Relaxed structures from a DFT study of Ti at the Σ5 (210)[001] symmetric tilt grain boundary in fcc Rh

They can include metastable forms and reference structures, such as a clean host or a free molecule. Learned potentials proposed many of the starting structures, and made any amorphous part.

A periodic cell (Rh149Ti), relaxed in r2SCAN with the first 25 atoms held:
150
Lattice="9.5015 -4.2492 0 0 8.4984 0 0 0 26.248" pbc="T T T"
Rh 6.651 -1.635 1.146
Rh 0.95 2.614 1.146
Rh 4.751 2.614 1.146
Rh 8.551 2.614 1.146
Rh 2.85 6.863 1.146
Rh 8.551 -3.368 1.787
Rh 2.85 0.881 1.787
Rh 6.651 0.881 1.787
Rh 0.95 5.13 1.787
Rh 4.751 5.13 1.787
Rh 8.551 -3.421 24.378
Rh 2.85 0.828 24.378
Rh 6.651 0.828 24.378
Rh 0.95 5.077 24.378
Rh 4.751 5.077 24.378
Rh 6.651 -1.704 25.025
Rh 0.95 2.545 25.025
Rh 4.751 2.545 25.025
Rh 8.551 2.545 25.025
Rh 2.85 6.794 25.025
Rh 0.95 0.021 26.214
Rh 4.751 0.021 26.214
Rh 8.551 0.021 26.214
Rh 2.85 4.27 26.214
Rh 6.651 4.27 26.214
Rh 4.751 -0.815 2.692
Rh 8.552 -0.817 2.696
Rh 2.851 3.432 2.696
Rh 6.651 3.434 2.692
Rh 0.95 7.682 2.695
Rh 6.65 -2.537 3.578
Rh 0.95 1.709 3.577
Rh 4.751 1.712 3.578
Rh 8.552 1.712 3.579
Rh 2.849 5.962 3.579
Rh 2.85 0.03 4.381
Rh 6.651 0.028 4.378
Rh 0.95 4.276 4.385
Rh 4.749 4.278 4.378
Rh 8.551 4.279 4.381
Rh 4.748 -1.675 5.246
Rh 6.651 2.575 5.246
Rh 8.546 -1.675 5.253
Rh 2.854 2.574 5.253
Rh 0.949 6.825 5.251
Rh 0.95 0.884 6.136
Rh 4.749 0.879 6.123
Rh 8.551 0.879 6.131
Rh 2.85 5.128 6.13
Rh 6.652 5.128 6.123
Rh 2.846 -0.806 6.919
Rh 6.652 -0.812 6.92
Rh 0.949 3.444 6.906
Rh 4.749 3.438 6.92
Rh 8.554 3.443 6.918
Rh 8.554 -2.511 7.808
Rh 2.848 1.738 7.809
Rh 6.653 1.744 7.79
Rh 0.95 5.991 7.804
Rh 4.748 5.993 7.79
Rh 4.767 0.031 8.641
Rh 6.634 4.28 8.641
Rh 0.95 0.047 8.69
Rh 8.546 0.034 8.673
Rh 2.855 4.283 8.673
Rh 6.66 -1.649 9.467
Rh 0.95 2.6 9.486
Rh 4.742 2.6 9.468
Rh 8.552 2.61 9.465
Rh 2.849 6.859 9.466
Rh 6.63 0.907 10.335
Rh 4.771 5.156 10.334
Rh 8.572 -3.37 10.402
Rh 2.828 0.879 10.402
Rh 0.949 5.096 10.357
Rh 4.757 -0.813 11.247
Rh 6.644 3.436 11.247
Rh 8.544 -0.822 11.271
Rh 2.857 3.427 11.27
Rh 0.95 7.675 11.265
Rh 6.653 -2.536 11.906
Rh 4.747 1.712 11.906
Rh 8.539 1.712 11.896
Ti 0.95 1.768 11.921
Rh 2.863 5.96 11.896
Rh 2.869 -0.035 13.084
Rh 6.641 -0.014 13.093
Rh 0.95 4.249 13.08
Rh 4.761 4.235 13.093
Rh 8.533 4.214 13.084
Rh 0.949 1.623 14.226
Rh 6.645 -2.602 14.273
Rh 4.754 1.648 14.272
Rh 8.539 1.642 14.27
Rh 2.86 5.891 14.27
Rh 4.757 -0.876 14.917
Rh 8.553 -0.881 14.891
Rh 2.849 3.368 14.891
Rh 6.645 3.373 14.917
Rh 0.95 7.62 14.894
Rh 8.544 -3.432 15.804
Rh 2.856 0.817 15.804
Rh 6.648 0.822 15.82
Rh 0.949 5.063 15.803
Rh 4.751 5.072 15.82
Rh 6.653 -1.705 16.702
Rh 0.949 2.549 16.705
Rh 4.747 2.545 16.702
Rh 8.554 2.545 16.7
Rh 2.846 6.795 16.7
Rh 0.95 -0.018 17.491
Rh 4.749 -0.022 17.503
Rh 8.551 -0.022 17.491
Rh 2.85 4.227 17.491
Rh 6.652 4.227 17.503
Rh 8.55 -2.569 18.365
Rh 2.85 1.681 18.365
Rh 6.651 1.681 18.37
Rh 0.949 5.931 18.366
Rh 4.749 5.931 18.37
Rh 2.849 -0.872 19.248
Rh 6.649 -0.872 19.248
Rh 0.949 3.374 19.24
Rh 4.751 3.377 19.248
Rh 8.551 3.377 19.248
Rh 0.95 0.815 20.033
Rh 4.75 0.816 20.036
Rh 8.551 0.814 20.032
Rh 2.85 5.064 20.032
Rh 6.651 5.065 20.036
Rh 4.75 -1.736 20.919
Rh 8.551 -1.737 20.918
Rh 2.85 2.512 20.918
Rh 6.651 2.513 20.918
Rh 0.95 6.762 20.917
Rh 2.85 -0.034 21.788
Rh 6.651 -0.034 21.788
Rh 0.95 4.213 21.781
Rh 4.75 4.215 21.788
Rh 8.551 4.215 21.787
Rh 6.651 -2.599 22.584
Rh 0.95 1.649 22.583
Rh 8.552 1.649 22.582
Rh 4.751 1.65 22.584
Rh 2.85 5.898 22.582
Rh 4.75 -0.873 23.473
Rh 8.552 -0.873 23.472
Rh 2.85 3.376 23.472
Rh 6.652 3.376 23.473
Rh 0.95 7.624 23.472

A periodic cell (Rh149Ti), relaxed in r2SCAN with the first 25 atoms held:
150
Lattice="9.5015 -4.2492 0 0 8.4984 0 0 0 26.248" pbc="T T T"
Rh 6.651 -1.635 1.146
Rh 0.95 2.614 1.146
Rh 4.751 2.614 1.146
Rh 8.551 2.614 1.146
Rh 2.85 6.863 1.146
Rh 8.551 -3.368 1.787
Rh 2.85 0.881 1.787
Rh 6.651 0.881 1.787
Rh 0.95 5.13 1.787
Rh 4.751 5.13 1.787
Rh 8.551 -3.421 24.378
Rh 2.85 0.828 24.378
Rh 6.651 0.828 24.378
Rh 0.95 5.077 24.378
Rh 4.751 5.077 24.378
Rh 6.651 -1.704 25.025
Rh 0.95 2.545 25.025
Rh 4.751 2.545 25.025
Rh 8.551 2.545 25.025
Rh 2.85 6.794 25.025
Rh 0.95 0.021 26.214
Rh 4.751 0.021 26.214
Rh 8.551 0.021 26.214
Rh 2.85 4.27 26.214
Rh 6.651 4.27 26.214
Rh 4.75 -0.818 2.692
Rh 8.551 -0.818 2.692
Rh 2.851 3.432 2.692
Rh 6.651 3.431 2.692
Rh 0.95 7.679 2.697
Rh 6.65 -2.539 3.576
Rh 0.95 1.71 3.578
Rh 4.751 1.71 3.576
Rh 8.551 1.709 3.578
Rh 2.851 5.958 3.578
Rh 2.85 0.026 4.377
Rh 6.65 0.025 4.376
Rh 0.95 4.274 4.375
Rh 4.752 4.274 4.376
Rh 8.551 4.276 4.377
Rh 4.75 -1.679 5.245
Rh 8.551 -1.678 5.247
Rh 2.85 2.571 5.247
Rh 6.65 2.57 5.245
Rh 0.95 6.819 5.247
Rh 0.95 0.877 6.127
Rh 4.751 0.875 6.123
Rh 8.549 0.875 6.127
Rh 2.854 5.125 6.127
Rh 6.651 5.125 6.123
Rh 2.851 -0.813 6.91
Rh 6.651 -0.815 6.91
Rh 0.95 3.439 6.915
Rh 4.75 3.434 6.91
Rh 8.551 3.436 6.91
Rh 8.554 -2.511 7.798
Rh 2.849 1.738 7.798
Rh 6.656 1.734 7.795
Rh 0.95 5.992 7.782
Rh 4.746 5.983 7.795
Rh 0.95 0.032 8.668
Rh 4.749 0.033 8.656
Rh 8.555 0.032 8.668
Rh 2.848 4.281 8.668
Rh 6.653 4.283 8.656
Rh 6.638 -1.657 9.445
Rh 4.764 2.592 9.445
Rh 0.95 2.607 9.47
Rh 8.553 2.597 9.46
Rh 2.848 6.846 9.46
Rh 6.655 0.864 10.344
Rh 4.747 5.115 10.345
Rh 8.55 -3.377 10.353
Rh 2.851 0.872 10.353
Rh 0.95 5.121 10.392
Rh 4.772 -0.814 11.242
Rh 6.631 3.436 11.242
Rh 8.574 -0.835 11.28
Rh 2.83 3.414 11.279
Rh 0.95 7.637 11.255
Rh 6.647 -2.543 11.897
Rh 0.951 1.693 11.898
Rh 4.756 1.706 11.897
Rh 8.533 1.709 11.898
Rh 2.869 5.958 11.898
Rh 2.859 -0.008 13.088
Rh 6.661 0.001 13.087
Ti 0.95 4.215 13.084
Rh 4.742 4.25 13.088
Rh 8.544 4.243 13.089
Rh 6.647 -2.593 14.272
Rh 0.95 1.644 14.27
Rh 4.754 1.657 14.272
Rh 8.535 1.663 14.271
Rh 2.865 5.913 14.271
Rh 4.773 -0.854 14.922
Rh 8.576 -0.873 14.883
Rh 2.828 3.376 14.883
Rh 6.63 3.395 14.923
Rh 0.951 7.599 14.91
Rh 8.551 -3.42 15.812
Rh 2.851 0.829 15.812
Rh 6.656 0.82 15.819
Rh 0.95 5.079 15.777
Rh 4.745 5.07 15.819
Rh 6.638 -1.705 16.718
Rh 4.763 2.544 16.718
Rh 8.553 2.55 16.704
Rh 0.95 2.56 16.694
Rh 2.848 6.799 16.704
Rh 0.951 -0.016 17.498
Rh 4.75 -0.015 17.509
Rh 8.554 -0.016 17.497
Rh 2.848 4.232 17.496
Rh 6.653 4.234 17.509
Rh 8.553 -2.561 18.369
Rh 2.849 1.689 18.369
Rh 6.655 1.685 18.37
Rh 0.95 5.943 18.386
Rh 4.746 5.934 18.371
Rh 0.95 3.386 19.249
Rh 2.851 -0.865 19.255
Rh 6.652 -0.868 19.254
Rh 4.75 3.382 19.254
Rh 8.551 3.384 19.254
Rh 0.95 0.823 20.036
Rh 4.751 0.821 20.04
Rh 8.549 0.821 20.035
Rh 2.854 5.07 20.035
Rh 6.651 5.07 20.04
Rh 4.751 -1.731 20.922
Rh 8.552 -1.731 20.92
Rh 2.851 2.518 20.92
Rh 6.651 2.518 20.922
Rh 0.95 6.766 20.919
Rh 2.851 -0.029 21.791
Rh 6.65 -0.031 21.791
Rh 0.95 4.218 21.791
Rh 4.752 4.218 21.791
Rh 8.551 4.22 21.791
Rh 6.651 -2.596 22.586
Rh 0.951 1.653 22.584
Rh 4.752 1.653 22.586
Rh 8.551 1.652 22.584
Rh 2.852 5.901 22.584
Rh 4.751 -0.871 23.476
Rh 8.551 -0.871 23.475
Rh 2.851 3.378 23.475
Rh 6.652 3.378 23.475
Rh 0.95 7.626 23.47

A periodic cell (Rh149Ti), relaxed in r2SCAN with the first 25 atoms held:
150
Lattice="9.5015 -4.2492 0 0 8.4984 0 0 0 26.248" pbc="T T T"
Rh 6.651 -1.635 1.146
Rh 0.95 2.614 1.146
Rh 4.751 2.614 1.146
Rh 8.551 2.614 1.146
Rh 2.85 6.863 1.146
Rh 8.551 -3.368 1.787
Rh 2.85 0.881 1.787
Rh 6.651 0.881 1.787
Rh 0.95 5.13 1.787
Rh 4.751 5.13 1.787
Rh 8.551 -3.421 24.378
Rh 2.85 0.828 24.378
Rh 6.651 0.828 24.378
Rh 0.95 5.077 24.378
Rh 4.751 5.077 24.378
Rh 6.651 -1.704 25.025
Rh 0.95 2.545 25.025
Rh 4.751 2.545 25.025
Rh 8.551 2.545 25.025
Rh 2.85 6.794 25.025
Rh 0.95 0.021 26.214
Rh 4.751 0.021 26.214
Rh 8.551 0.021 26.214
Rh 2.85 4.27 26.214
Rh 6.651 4.27 26.214
Rh 4.751 -0.816 2.693
Rh 8.552 -0.816 2.692
Rh 2.85 3.433 2.692
Rh 6.651 3.433 2.693
Rh 0.95 7.682 2.693
Rh 6.651 -2.538 3.578
Rh 0.95 1.711 3.578
Rh 4.75 1.711 3.578
Rh 8.551 1.711 3.578
Rh 2.85 5.961 3.578
Rh 2.85 0.028 4.378
Rh 6.651 0.028 4.378
Rh 0.95 4.278 4.377
Rh 4.75 4.277 4.378
Rh 8.551 4.277 4.378
Rh 4.75 -1.675 5.246
Rh 8.551 -1.676 5.247
Rh 2.849 2.574 5.247
Rh 6.65 2.574 5.246
Rh 0.949 6.822 5.248
Rh 0.95 0.879 6.127
Rh 4.751 0.88 6.126
Rh 8.552 0.879 6.127
Rh 2.85 5.128 6.127
Rh 6.651 5.129 6.126
Rh 2.85 -0.809 6.913
Rh 6.65 -0.809 6.913
Rh 0.95 3.44 6.915
Rh 4.75 3.44 6.913
Rh 8.551 3.44 6.913
Rh 8.552 -2.506 7.795
Rh 2.85 1.744 7.794
Rh 6.652 1.743 7.795
Rh 0.95 5.992 7.796
Rh 4.751 5.993 7.795
Rh 0.95 0.039 8.665
Rh 4.75 0.041 8.661
Rh 8.552 0.041 8.665
Rh 2.849 4.29 8.665
Rh 6.651 4.29 8.662
Rh 6.652 -1.642 9.46
Rh 0.949 2.606 9.461
Rh 4.749 2.607 9.46
Rh 8.551 2.608 9.46
Rh 2.85 6.857 9.46
Rh 8.55 -3.367 10.349
Rh 2.85 0.883 10.349
Rh 6.65 0.88 10.346
Rh 4.75 5.13 10.346
Rh 0.949 5.135 10.355
Rh 4.748 -0.822 11.25
Rh 8.548 -0.817 11.257
Rh 2.854 3.432 11.257
Rh 6.653 3.428 11.25
Rh 0.95 7.685 11.261
Rh 6.651 -2.54 11.899
Rh 0.95 1.731 11.887
Rh 4.75 1.709 11.9
Rh 8.548 1.714 11.903
Rh 2.853 5.964 11.903
Rh 2.859 -0.01 13.094
Rh 6.632 0.004 13.052
Rh 0.951 4.223 13.111
Rh 8.543 4.239 13.093
Rh 4.771 4.253 13.053
Rh 6.651 -2.608 14.271
Rh 0.95 1.626 14.273
Rh 4.75 1.64 14.271
Rh 8.547 1.646 14.273
Rh 2.854 5.895 14.274
Rh 4.773 -0.891 14.896
Rh 8.553 -0.875 14.915
Rh 2.851 3.374 14.915
Rh 6.63 3.359 14.896
Rh 0.951 7.645 14.905
Rh 8.562 -3.422 15.817
Rh 2.839 0.828 15.818
Rh 6.647 0.824 15.819
Rh 0.95 5.057 15.815
Rh 4.754 5.074 15.819
Rh 6.661 -1.706 16.702
Rh 4.74 2.543 16.703
Rh 8.549 2.543 16.703
Ti 0.949 2.556 16.688
Rh 2.852 6.792 16.704
Rh 0.95 -0.021 17.496
Rh 4.754 -0.02 17.502
Rh 8.555 -0.033 17.492
Rh 2.846 4.216 17.492
Rh 6.649 4.23 17.502
Rh 8.562 -2.572 18.358
Rh 2.841 1.678 18.358
Rh 6.633 1.701 18.38
Rh 0.95 5.899 18.371
Rh 4.769 5.95 18.38
Rh 2.849 -0.877 19.247
Rh 6.656 -0.88 19.249
Rh 0.95 3.368 19.218
Rh 4.745 3.369 19.249
Rh 8.552 3.372 19.247
Rh 0.951 0.82 20.026
Rh 8.548 0.807 20.033
Rh 2.854 5.057 20.032
Rh 4.766 0.803 20.055
Rh 6.636 5.053 20.056
Rh 4.75 -1.737 20.925
Rh 8.555 -1.74 20.915
Rh 2.847 2.51 20.915
Rh 6.652 2.512 20.925
Rh 0.95 6.758 20.916
Rh 2.848 -0.033 21.785
Rh 6.654 -0.038 21.784
Rh 0.95 4.222 21.808
Rh 4.747 4.211 21.784
Rh 8.553 4.216 21.785
Rh 6.653 -2.602 22.588
Rh 4.749 1.647 22.589
Rh 0.95 1.655 22.58
Rh 8.551 1.65 22.584
Rh 2.852 5.9 22.584
Rh 4.751 -0.872 23.476
Rh 8.548 -0.873 23.472
Rh 2.854 3.376 23.472
Rh 6.651 3.377 23.476
Rh 0.951 7.627 23.473

A periodic cell (Rh149Ti), relaxed in r2SCAN with the first 25 atoms held:
150
Lattice="9.5015 -4.2492 0 0 8.4984 0 0 0 26.248" pbc="T T T"
Rh 6.651 -1.635 1.146
Rh 0.95 2.614 1.146
Rh 4.751 2.614 1.146
Rh 8.551 2.614 1.146
Rh 2.85 6.863 1.146
Rh 8.551 -3.368 1.787
Rh 2.85 0.881 1.787
Rh 6.651 0.881 1.787
Rh 0.95 5.13 1.787
Rh 4.751 5.13 1.787
Rh 8.551 -3.421 24.378
Rh 2.85 0.828 24.378
Rh 6.651 0.828 24.378
Rh 0.95 5.077 24.378
Rh 4.751 5.077 24.378
Rh 6.651 -1.704 25.025
Rh 0.95 2.545 25.025
Rh 4.751 2.545 25.025
Rh 8.551 2.545 25.025
Rh 2.85 6.794 25.025
Rh 0.95 0.021 26.214
Rh 4.751 0.021 26.214
Rh 8.551 0.021 26.214
Rh 2.85 4.27 26.214
Rh 6.651 4.27 26.214
Rh 4.751 -0.818 2.691
Rh 8.548 -0.819 2.695
Rh 2.854 3.43 2.695
Rh 6.651 3.431 2.691
Rh 0.95 7.681 2.695
Rh 6.652 -2.544 3.574
Rh 0.95 1.713 3.583
Rh 4.749 1.705 3.574
Rh 8.551 1.708 3.579
Rh 2.851 5.957 3.579
Rh 2.848 0.024 4.382
Rh 6.654 0.019 4.383
Rh 0.95 4.279 4.359
Rh 4.747 4.269 4.383
Rh 8.553 4.273 4.382
Rh 4.749 -1.683 5.242
Rh 6.651 2.566 5.242
Rh 8.555 -1.685 5.253
Rh 2.846 2.565 5.252
Rh 0.949 6.813 5.252
Rh 0.95 0.876 6.137
Rh 4.766 0.86 6.107
Rh 8.549 0.863 6.131
Rh 2.853 5.113 6.131
Rh 6.636 5.109 6.106
Rh 2.849 -0.822 6.917
Rh 6.656 -0.825 6.916
Rh 0.95 3.423 6.948
Rh 4.745 3.424 6.915
Rh 8.552 3.427 6.917
Rh 8.561 -2.519 7.809
Rh 2.842 1.73 7.808
Rh 6.633 1.754 7.786
Rh 0.951 5.951 7.795
Rh 4.77 6.003 7.786
Rh 0.95 0.031 8.67
Rh 4.753 0.032 8.664
Rh 8.555 0.018 8.675
Rh 2.846 4.267 8.674
Rh 6.648 4.282 8.663
Rh 6.661 -1.655 9.462
Ti 0.95 2.606 9.472
Rh 4.74 2.594 9.462
Rh 8.549 2.594 9.459
Rh 2.852 6.843 9.459
Rh 8.561 -3.373 10.348
Rh 2.84 0.876 10.348
Rh 6.647 0.873 10.346
Rh 4.754 5.122 10.346
Rh 0.95 5.104 10.35
Rh 2.851 3.418 11.25
Rh 4.771 -0.846 11.268
Rh 8.551 -0.832 11.251
Rh 6.63 3.403 11.268
Rh 0.95 7.69 11.258
Rh 6.651 -2.555 11.901
Rh 0.95 1.68 11.895
Rh 4.751 1.695 11.9
Rh 8.548 1.7 11.896
Rh 2.854 5.949 11.896
Rh 2.858 -0.006 13.082
Rh 6.633 -0.002 13.121
Rh 0.951 4.226 13.065
Rh 4.771 4.247 13.12
Rh 8.546 4.242 13.082
Rh 6.651 -2.595 14.272
Rh 0.95 1.679 14.283
Rh 4.749 1.654 14.272
Rh 8.548 1.66 14.267
Rh 2.853 5.909 14.266
Rh 4.749 -0.867 14.914
Rh 8.548 -0.861 14.908
Rh 2.855 3.388 14.908
Rh 6.654 3.383 14.914
Rh 0.951 7.641 14.903
Rh 8.551 -3.414 15.817
Rh 2.849 0.835 15.817
Rh 6.651 0.833 15.819
Rh 0.95 5.087 15.81
Rh 4.75 5.082 15.819
Rh 6.652 -1.693 16.705
Rh 0.95 2.554 16.704
Rh 4.749 2.556 16.705
Rh 8.551 2.557 16.703
Rh 2.85 6.806 16.703
Rh 0.95 -0.014 17.5
Rh 4.751 -0.011 17.504
Rh 8.553 -0.011 17.501
Rh 2.849 4.238 17.501
Rh 6.651 4.238 17.503
Rh 8.552 -2.558 18.372
Rh 2.85 1.691 18.372
Rh 6.651 1.691 18.371
Rh 0.95 5.939 18.37
Rh 4.751 5.94 18.371
Rh 2.85 -0.865 19.252
Rh 6.651 -0.864 19.252
Rh 0.95 3.385 19.25
Rh 4.751 3.385 19.252
Rh 8.551 3.385 19.252
Rh 0.95 0.822 20.036
Rh 4.751 0.822 20.037
Rh 8.552 0.822 20.037
Rh 2.85 5.071 20.037
Rh 6.651 5.072 20.037
Rh 4.751 -1.73 20.921
Rh 8.552 -1.73 20.92
Rh 2.85 2.519 20.92
Rh 6.651 2.519 20.921
Rh 0.95 6.768 20.92
Rh 2.85 -0.029 21.789
Rh 6.651 -0.029 21.789
Rh 0.95 4.22 21.791
Rh 4.75 4.22 21.789
Rh 8.551 4.22 21.789
Rh 6.651 -2.596 22.585
Rh 0.951 1.653 22.584
Rh 4.751 1.653 22.585
Rh 8.552 1.654 22.584
Rh 2.851 5.903 22.584
Rh 4.751 -0.871 23.475
Rh 8.552 -0.871 23.475
Rh 2.85 3.379 23.475
Rh 6.651 3.379 23.474
Rh 0.95 7.628 23.475

A slab (Rh149Ti, net moment 7.2 μB), relaxed in r2SCAN with the first 25 atoms held:
150
Lattice="9.5015 -4.2492 0 0 8.4984 0 0 0 37.74" pbc="T T F"
Rh 8.548 -3.457 17.471
Rh 2.847 0.792 17.471
Rh 6.647 0.792 17.471
Rh 0.946 5.041 17.471
Rh 4.747 5.041 17.471
Rh 6.647 -1.758 18.122
Rh 0.947 2.491 18.122
Rh 4.747 2.491 18.122
Rh 8.548 2.491 18.122
Rh 2.847 6.74 18.122
Rh 0.947 0.028 19.313
Rh 4.747 0.028 19.313
Rh 8.548 0.028 19.313
Rh 2.847 4.278 19.313
Rh 6.647 4.278 19.313
Rh 6.647 -1.56 20.485
Rh 0.947 2.688 20.485
Rh 4.747 2.688 20.485
Rh 8.548 2.688 20.485
Rh 2.847 6.938 20.485
Rh 8.548 -3.306 21.118
Rh 2.847 0.943 21.118
Rh 6.647 0.943 21.118
Rh 0.946 5.192 21.118
Rh 4.747 5.192 21.118
Rh 2.845 -0.061 6.493
Rh 6.651 -0.101 6.49
Rh 8.543 4.149 6.49
Rh 0.95 4.192 6.5
Rh 4.741 4.191 6.5
Rh 6.671 -2.65 7.249
Rh 0.935 1.624 7.242
Rh 4.756 1.623 7.243
Rh 8.521 1.599 7.249
Rh 2.846 5.891 7.248
Rh 8.544 -0.951 8.029
Rh 4.74 -0.944 8.023
Rh 2.845 3.309 8.04
Rh 6.647 3.298 8.028
Rh 0.948 7.554 8.024
Ti 2.845 0.786 8.828
Rh 8.559 -3.465 8.924
Rh 6.633 0.784 8.924
Rh 0.944 5.034 8.927
Rh 4.746 5.034 8.927
Rh 6.65 -1.752 9.777
Rh 0.958 2.479 9.761
Rh 4.733 2.479 9.762
Rh 8.541 2.497 9.776
Rh 2.845 6.758 9.762
Rh 0.956 -0.07 10.584
Rh 4.735 -0.07 10.584
Rh 8.529 -0.049 10.607
Rh 2.845 4.151 10.603
Rh 6.664 4.201 10.607
Rh 2.846 1.619 11.444
Rh 8.552 -2.625 11.454
Rh 6.641 1.624 11.455
Rh 0.946 5.876 11.457
Rh 4.745 5.875 11.457
Rh 2.846 -0.923 12.306
Rh 6.659 -0.939 12.331
Rh 0.941 3.314 12.307
Rh 4.751 3.314 12.307
Rh 8.535 3.311 12.331
Rh 0.946 0.76 13.122
Rh 4.746 0.76 13.121
Rh 8.548 0.762 13.134
Rh 2.846 5.009 13.123
Rh 6.645 5.011 13.134
Rh 4.745 -1.778 14.015
Rh 8.549 -1.784 14.014
Rh 2.846 2.471 14.024
Rh 6.645 2.466 14.013
Rh 0.947 6.721 14.015
Rh 2.847 -0.078 14.868
Rh 6.648 -0.083 14.875
Rh 0.946 4.168 14.869
Rh 4.748 4.168 14.869
Rh 8.548 4.166 14.876
Rh 6.645 -2.647 15.674
Rh 0.942 1.603 15.67
Rh 4.751 1.603 15.67
Rh 8.548 1.602 15.673
Rh 2.846 5.852 15.67
Rh 4.747 -0.911 16.566
Rh 8.55 -0.912 16.567
Rh 2.847 3.333 16.558
Rh 6.646 3.337 16.567
Rh 0.947 7.588 16.567
Rh 4.747 -0.757 22.038
Rh 8.548 -0.757 22.037
Rh 2.847 3.492 22.037
Rh 6.648 3.493 22.038
Rh 0.947 7.741 22.038
Rh 6.648 -2.474 22.91
Rh 0.947 1.775 22.91
Rh 4.747 1.775 22.91
Rh 8.548 1.775 22.91
Rh 2.847 6.024 22.91
Rh 2.847 0.09 23.712
Rh 6.648 0.09 23.712
Rh 0.947 4.339 23.711
Rh 4.747 4.339 23.712
Rh 8.548 4.339 23.712
Rh 4.747 -1.618 24.595
Rh 8.547 -1.618 24.595
Rh 2.846 2.631 24.595
Rh 6.647 2.631 24.595
Rh 0.946 6.88 24.595
Rh 0.947 0.937 25.454
Rh 4.747 0.937 25.454
Rh 8.548 0.937 25.454
Rh 2.847 5.186 25.454
Rh 6.648 5.186 25.454
Rh 2.846 -0.752 26.271
Rh 6.647 -0.752 26.27
Rh 0.946 3.497 26.27
Rh 4.746 3.497 26.27
Rh 8.547 3.497 26.27
Rh 8.547 -2.447 27.141
Rh 2.846 1.802 27.141
Rh 6.647 1.802 27.141
Rh 0.946 6.051 27.141
Rh 4.747 6.051 27.141
Rh 0.945 0.113 27.977
Rh 4.746 0.113 27.977
Rh 8.547 0.113 27.977
Rh 2.846 4.362 27.977
Rh 6.646 4.362 27.977
Rh 6.646 -1.593 28.814
Rh 0.946 2.657 28.814
Rh 4.746 2.657 28.814
Rh 8.547 2.657 28.813
Rh 2.846 6.906 28.814
Rh 8.546 -3.331 29.726
Rh 2.845 0.918 29.726
Rh 6.646 0.918 29.726
Rh 0.945 5.168 29.726
Rh 4.745 5.168 29.726
Rh 4.746 -0.763 30.489
Rh 8.547 -0.764 30.488
Rh 2.846 3.486 30.489
Rh 6.646 3.486 30.488
Rh 0.946 7.735 30.488
Rh 6.647 -2.457 31.247
Rh 0.946 1.792 31.247
Rh 4.747 1.792 31.247
Rh 8.547 1.792 31.246
Rh 2.846 6.041 31.247
